Relaxed structures: Fm-3m TaN(100) on Fm-3m CaO(100)

9 cells of TaN(100) on 8 of CaO(100), with [01-1] along [001]; the film is strained by +3.0% and +3.0% in the plane and −1.0% along its normal. The learned potential PET-MAD placed the film on the substrate, for up to three pairs of terminations. DFT then relaxed up to 6 Å on each side of the interface, with the rest of the substrate held and the rest of the film rigid, and the same atoms of each slab alone.

The interface (64 Ca, 54 N, 64 O and 54 Ta atoms), relaxed in r2SCAN+rVV10:
236
Lattice="6.7783 6.7783 0 -6.7783 6.7783 0 0 0 44.8" pbc="T T F"
Ca -1.694 5.081 7.132
Ca 1.696 5.081 7.132
Ca -5.083 8.47 7.132
Ca -1.694 8.47 7.132
Ca 1.696 8.47 7.132
Ca 5.085 8.47 7.132
Ca -1.694 11.859 7.132
Ca 1.696 11.859 7.132
O -0.001 3.386 7.163
O -3.39 6.775 7.163
O -0.001 6.775 7.163
O 3.389 6.775 7.163
O -3.39 10.165 7.163
O -0.001 10.165 7.163
O 3.389 10.165 7.163
O -0.001 13.554 7.163
O -1.695 1.694 9.508
O 1.694 1.694 9.508
Ca -3.388 3.388 9.498
Ca 0.001 3.388 9.498
O -5.085 5.084 9.508
O -1.695 5.084 9.508
O 1.694 5.084 9.508
O 5.083 5.084 9.508
Ca -6.778 6.777 9.498
Ca -3.389 6.777 9.498
Ca 0.001 6.777 9.498
Ca 3.39 6.777 9.498
O -1.695 8.473 9.508
O 1.694 8.473 9.508
Ca -3.388 10.166 9.498
Ca 0.001 10.166 9.498
O 0 0 11.89
Ca -1.695 1.695 11.89
Ca 1.695 1.695 11.89
O -3.389 3.389 11.89
O 0 3.389 11.89
O 3.389 3.389 11.89
Ca -5.084 5.084 11.89
Ca -1.695 5.084 11.89
Ca 1.695 5.084 11.89
Ca 5.084 5.084 11.89
O -3.389 6.778 11.89
O 0 6.778 11.89
O 3.389 6.778 11.89
Ca -1.695 8.473 11.89
Ca 1.695 8.473 11.89
O 0 10.168 11.89
Ca 0 0 14.287
O -1.695 1.695 14.287
O 1.695 1.695 14.287
Ca -3.389 3.389 14.287
Ca 0 3.389 14.287
Ca 3.389 3.389 14.287
O -5.084 5.084 14.287
O -1.695 5.084 14.287
O 1.695 5.084 14.287
O 5.084 5.084 14.287
Ca -3.389 6.778 14.287
Ca 0 6.778 14.287
Ca 3.389 6.778 14.287
O -1.695 8.473 14.287
O 1.695 8.473 14.287
Ca 0 10.168 14.287
O 0 0 16.683
Ca -1.695 1.695 16.683
Ca 1.695 1.695 16.683
O -3.389 3.389 16.683
O 0 3.389 16.683
O 3.389 3.389 16.683
Ca -5.084 5.084 16.683
Ca -1.695 5.084 16.683
Ca 1.695 5.084 16.683
Ca 5.084 5.084 16.683
O -3.389 6.778 16.683
O 0 6.778 16.683
O 3.389 6.778 16.683
Ca -1.695 8.473 16.683
Ca 1.695 8.473 16.683
O 0 10.168 16.683
Ca 0 0 19.079
O -1.695 1.695 19.079
O 1.695 1.695 19.079
Ca -3.389 3.389 19.079
Ca 0 3.389 19.079
Ca 3.389 3.389 19.079
O -5.084 5.084 19.079
O -1.695 5.084 19.079
O 1.695 5.084 19.079
O 5.084 5.084 19.079
Ca -3.389 6.778 19.079
Ca 0 6.778 19.079
Ca 3.389 6.778 19.079
O -1.695 8.473 19.079
O 1.695 8.473 19.079
Ca 0 10.168 19.079
O 0.001 6.76 21.401
O 0.009 10.198 21.439
O -0.001 3.325 21.521
O -3.368 3.372 21.48
O 3.364 3.38 21.476
Ca -5.065 5.071 21.485
Ca -1.702 5.091 21.468
Ca 1.695 5.086 21.464
O -3.436 6.795 21.475
O 3.428 6.786 21.473
Ca -5.06 8.487 21.455
Ca -1.692 8.473 21.46
Ca 1.682 8.475 21.454
Ca 5.059 8.479 21.455
Ca -1.7 11.835 21.472
O 0.002 0.047 21.555
O -1.674 5.083 23.729
O 1.701 5.114 23.742
O -1.685 8.446 23.703
O 1.642 8.472 23.715
O -5.038 5.089 23.835
Ca -0.004 6.771 23.774
Ca 3.372 6.76 23.837
Ca 0.023 10.17 23.836
O -1.659 11.813 23.799
Ca -0.028 13.527 23.847
Ca -0.005 3.394 23.875
Ca 3.413 3.421 23.923
Ca -3.393 6.783 23.883
Ca 3.379 10.161 23.912
O 1.752 1.789 24.246
O 4.971 8.443 24.189
N 0.106 6.538 26.254
N 4.541 6.303 26.497
N -4.307 6.702 26.485
N 0.295 10.917 26.459
N -0.102 2.042 26.556
Ta 1.966 2.004 26.622
N 2.271 4.112 26.567
N -2.254 4.393 26.637
Ta 4.599 8.4 26.646
N 2.461 8.635 26.614
N -1.993 8.854 26.655
Ta -0.111 4.457 26.846
Ta -4.4 4.616 26.78
Ta 2.169 6.247 26.789
Ta -1.956 6.723 26.824
Ta 0.322 8.621 26.789
Ta -1.81 10.999 26.797
Ta 0.119 13.234 26.902
Ta 0.093 6.492 28.725
Ta 4.502 6.605 28.739
N -4.229 8.651 28.747
Ta 0.195 2.036 28.76
N -2.055 2.163 28.753
Ta 2.186 4.056 28.785
Ta -2.361 4.35 28.847
Ta -4.38 6.427 28.752
Ta 2.535 8.58 28.818
N 0.289 8.709 28.811
N 2.238 10.806 28.813
Ta 0.019 10.91 28.757
N -2.365 11.095 28.826
N -0.088 4.258 28.887
N 2.307 6.337 28.857
N -2.175 6.634 28.856
Ta -2.016 8.871 28.879
N 0.054 13.3 28.91
N -0.079 1.98 30.935
N 2.474 4.377 30.934
N 0.203 6.515 30.869
N 4.75 6.492 30.901
N -4.318 6.683 30.92
N 0.17 11.065 30.908
N -2.123 4.226 30.972
Ta -4.399 4.417 31.02
Ta -2.067 6.58 31.045
Ta 2.444 6.638 31.039
Ta 4.47 8.709 30.983
N -2.372 8.816 31.004
Ta -0.022 8.796 30.978
Ta -4.579 8.915 30.961
N 2.197 8.923 30.957
Ta 0.251 13.295 31.046
Ta 0.211 4.233 31.051
Ta -2.071 11.082 31.06
Ta -0.122 1.832 33.09
Ta -2.381 4.092 33.09
Ta 2.138 4.092 33.09
Ta -4.641 6.351 33.09
Ta -0.122 6.351 33.09
Ta 4.397 6.351 33.09
Ta -2.381 8.611 33.09
Ta 2.138 8.611 33.09
Ta -0.122 10.87 33.09
N -0.142 4.073 33.153
N -2.401 6.332 33.153
N 2.118 6.332 33.153
N -4.661 8.592 33.153
N -0.142 8.592 33.153
N 4.377 8.592 33.153
N -2.401 10.851 33.153
N 2.118 10.851 33.153
N -0.142 13.111 33.153
N 0.099 2.024 35.23
N -2.16 4.283 35.23
N 2.358 4.283 35.23
N -4.42 6.543 35.23
N 0.099 6.543 35.23
N 4.618 6.543 35.23
N -2.16 8.802 35.23
N 2.358 8.802 35.23
N 0.099 11.062 35.23
Ta 0.091 4.279 35.36
Ta -2.168 6.538 35.36
Ta 2.351 6.538 35.36
Ta -4.428 8.798 35.36
Ta 0.091 8.798 35.36
Ta 4.61 8.798 35.36
Ta -2.168 11.057 35.36
Ta 2.351 11.057 35.36
Ta 0.091 13.317 35.36
Ta -0.097 1.894 37.301
Ta -2.356 4.154 37.301
Ta 2.163 4.154 37.301
Ta -4.616 6.413 37.301
Ta -0.097 6.413 37.301
Ta 4.422 6.413 37.301
Ta -2.356 8.672 37.301
Ta 2.163 8.672 37.301
Ta -0.097 10.932 37.301
N -0.08 4.164 37.611
N -2.339 6.423 37.611
N 2.179 6.423 37.611
N -4.599 8.683 37.611
N -0.08 8.683 37.611
N 4.439 8.683 37.611
N -2.339 10.943 37.611
N 2.179 10.943 37.611
N -0.08 13.202 37.611

The strained slab of Fm-3m TaN(100) alone (54 N and 54 Ta atoms), relaxed in r2SCAN+rVV10:
108
Lattice="6.7783 6.7783 0 -6.7783 6.7783 0 0 0 25.6" pbc="T T F"
N 2.379 8.648 7.023
N 0.01 2.148 7.269
N 2.567 4.242 7.265
N -4.695 6.438 7.328
N -2.189 8.452 7.341
N -2.429 4.249 7.427
N 0.314 6.334 7.38
N 4.692 6.597 7.438
N -0.028 10.688 7.406
Ta 0.011 0.072 7.616
Ta 0.481 4.244 7.595
Ta -2.648 6.362 7.624
Ta 2.562 6.575 7.6
Ta 0.295 8.455 7.598
Ta 4.463 8.872 7.6
Ta -2.131 10.533 7.622
Ta 2.115 10.693 7.583
Ta -4.464 8.753 7.661
Ta 2.303 8.677 9.502
Ta -0.016 1.87 9.575
N -0.154 4.051 9.59
Ta 2.271 4.204 9.586
Ta 0.221 6.243 9.642
Ta -4.447 6.323 9.628
N 2.51 6.437 9.641
N -1.938 6.503 9.597
N 0.082 8.472 9.646
Ta -2.181 8.701 9.617
N 4.515 8.893 9.626
N 2.125 10.888 9.635
N -2.291 11.177 9.607
N 0.129 12.966 9.621
Ta -2.38 4.332 9.669
Ta 4.713 6.612 9.708
N -4.497 8.633 9.712
Ta -0.121 10.721 9.65
N 0.168 2.045 11.733
N 2.386 4.285 11.745
N 2.375 8.783 11.664
N -2.098 3.927 11.787
Ta 0.108 4.281 11.794
N 4.682 6.143 11.808
Ta -2.057 6.257 11.809
N -4.397 6.516 11.756
N 0.204 6.559 11.77
N -2.105 8.418 11.758
Ta 4.682 8.528 11.784
Ta 0.085 8.799 11.843
Ta -2.128 10.749 11.779
Ta 2.447 11.004 11.81
N 0.143 11.087 11.78
Ta 2.474 6.562 11.85
Ta -4.309 8.827 11.853
Ta 0.098 13.341 11.865
Ta -0.095 1.772 13.898
Ta -2.355 4.031 13.898
Ta 2.164 4.031 13.898
Ta -4.614 6.291 13.898
Ta -0.095 6.291 13.898
Ta 4.423 6.291 13.898
Ta -2.355 8.55 13.898
Ta 2.164 8.55 13.898
Ta -0.095 10.81 13.898
N -0.115 4.013 13.961
N -2.375 6.272 13.961
N 2.144 6.272 13.961
N -4.634 8.531 13.961
N -0.115 8.531 13.961
N 4.403 8.531 13.961
N -2.375 10.791 13.961
N 2.144 10.791 13.961
N -0.115 13.05 13.961
N 0.125 1.964 16.038
N -2.134 4.223 16.038
N 2.385 4.223 16.038
N -4.394 6.482 16.038
N 0.125 6.482 16.038
N 4.644 6.482 16.038
N -2.134 8.742 16.038
N 2.385 8.742 16.038
N 0.125 11.001 16.038
Ta 0.117 4.218 16.168
Ta -2.142 6.478 16.168
Ta 2.377 6.478 16.168
Ta -4.402 8.737 16.168
Ta 0.117 8.737 16.168
Ta 4.636 8.737 16.168
Ta -2.142 10.997 16.168
Ta 2.377 10.997 16.168
Ta 0.117 13.256 16.168
Ta -0.071 1.834 18.109
Ta -2.33 4.093 18.109
Ta 2.189 4.093 18.109
Ta -4.59 6.353 18.109
Ta -0.071 6.353 18.109
Ta 4.448 6.353 18.109
Ta -2.33 8.612 18.109
Ta 2.189 8.612 18.109
Ta -0.071 10.872 18.109
N -0.054 4.104 18.419
N -2.313 6.363 18.419
N 2.206 6.363 18.419
N -4.573 8.623 18.419
N -0.054 8.623 18.419
N 4.465 8.623 18.419
N -2.313 10.882 18.419
N 2.206 10.882 18.419
N -0.054 13.142 18.419
